Relaxed crystal structures

KLi2BAs2 (I4/mmm), relaxed in r2SCAN:
{"group": "I4/mmm", "cell": {"a": 4.633, "c": 12.534}, "sites": [["K", "2a", 0, 0, 0], ["B", "2b", 0, 0, 0.5], ["Li", "4d", 0, 0.5, 0.25], ["As", "4e", 0, 0, 0.3517]]}

CaAuAs (I41md), relaxed in r2SCAN:
{"group": "I4_1md", "cell": {"a": 4.237, "c": 15.376}, "sites": [["Ca", "4a", 0, 0, 0], ["Au", "4a", 0, 0, 0.5821], ["As", "4a", 0, 0, 0.4188]]}

NaBeAs (I41md), no spin, relaxed in r2SCAN:
{"group": "I4_1md", "cell": {"a": 4.021, "c": 13.245}, "sites": [["Na", "4a", 0, 0, 0], ["Be", "4a", 0, 0, 0.5843], ["As", "4a", 0, 0, 0.4149]]}

LiYAu2As2 (P-3m1), no spin, relaxed in r2SCAN:
{"group": "P-3m1", "cell": {"a": 4.344, "c": 7.285}, "sites": [["Y", "1a", 0, 0, 0], ["Li", "1b", 0, 0, 0.5], ["As", "2d", "1/3", "2/3", 0.2393], ["Au", "2d", "1/3", "2/3", 0.7195]]}

Li2BaBeAs2 (I4/mmm), no spin, relaxed in r2SCAN:
{"group": "I4/mmm", "cell": {"a": 4.588, "c": 13.251}, "sites": [["Ba", "2a", 0, 0, 0], ["Be", "2b", 0, 0, 0.5], ["Li", "4d", 0, 0.5, 0.25], ["As", "4e", 0, 0, 0.3493]]}

Li2BaBeAs2 (C2/m), relaxed in r2SCAN:
{"group": "C2/m", "cell": {"a": 12.995, "b": 4.673, "c": 4.726, "beta": 101.68}, "sites": [["Be", "2a", 0, 0, 0], ["Ba", "2d", 0, 0.5, 0.5], ["As", "4i", 0.1507, 0, 0.217], ["Li", "4i", 0.7525, 0, 0.2283]]}
